Relaxed crystal structures

NaBaYF6 (P-6), relaxed in r2SCAN:
{"group": "P-6", "cell": {"a": 6.303, "c": 3.698}, "sites": [["Y", "1a", 0, 0, 0], ["Ba", "1f", "2/3", "1/3", 0.5], ["Na", "1d", "1/3", "2/3", 0.5], ["F", "3j", 0.6487, 0.0191, 0], ["F", "3k", 0.7471, 0.7792, 0.5]]}

NaYO2 (I41/amd), relaxed in r2SCAN:
{"group": "I4_1/amd", "origin": 1, "cell": {"a": 4.596, "c": 10.238}, "sites": [["Y", "4a", 0, 0, 0], ["Na", "4b", 0, 0, 0.5], ["O", "8e", 0, 0, 0.2225]]}

Na2YScO4 (I-4m2), relaxed in r2SCAN:
{"group": "I-4m2", "cell": {"a": 4.498, "c": 9.787}, "sites": [["Y", "2a", 0, 0, 0], ["Na", "2b", 0, 0, 0.5], ["Sc", "2c", 0, 0.5, 0.25], ["Na", "2d", 0, 0.5, 0.75], ["O", "4e", 0, 0, 0.2323], ["O", "4f", 0, 0.5, 0.0368]]}

NaBaYF6 (P-62c), relaxed in r2SCAN:
{"group": "P-62c", "cell": {"a": 6.324, "c": 7.225}, "sites": [["Na", "2c", "1/3", "2/3", 0.25], ["Ba", "2d", "2/3", "1/3", 0.25], ["Y", "2a", 0, 0, 0], ["F", "6g", 0.3661, 0, 0], ["F", "6h", 0.0238, 0.7758, 0.25]]}

NaY(CO3)2 (P-31c), relaxed in r2SCAN:
{"group": "P-31c", "cell": {"a": 4.95, "c": 11.352}, "sites": [["Na", "2b", 0, 0, 0], ["Y", "2d", "2/3", "1/3", 0.25], ["C", "4f", "1/3", "2/3", 0.1267], ["O", "12i", 0.5832, 0.6482, 0.128]]}

NaY(CO3)2 (P63/m), relaxed in r2SCAN:
{"group": "P6_3/m", "cell": {"a": 4.9, "c": 11.584}, "sites": [["Na", "2b", 0, 0, 0], ["Y", "2d", "2/3", "1/3", 0.25], ["C", "4f", "1/3", "2/3", 0.1253], ["O", "12i", 0.5849, 0.6466, 0.1264]]}

NaY(CO3)2 (R-3c), relaxed in r2SCAN:
{"group": "R-3c", "cell": {"a": 4.926, "c": 34.346}, "sites": [["Na", "6b", 0, 0, 0], ["Y", "6a", 0, 0, 0.25], ["C", "12c", 0, 0, 0.3759], ["O", "36f", 0.5867, 0.6522, 0.0427]]}

NaY(CO3)2 (P-6c2), relaxed in r2SCAN:
{"group": "P-6c2", "cell": {"a": 4.893, "c": 11.789}, "sites": [["Na", "2a", 0, 0, 0], ["Y", "2f", "2/3", "1/3", 0.25], ["C", "4h", "1/3", "2/3", 0.1284], ["O", "12l", 0.5871, 0.6498, 0.1289]]}
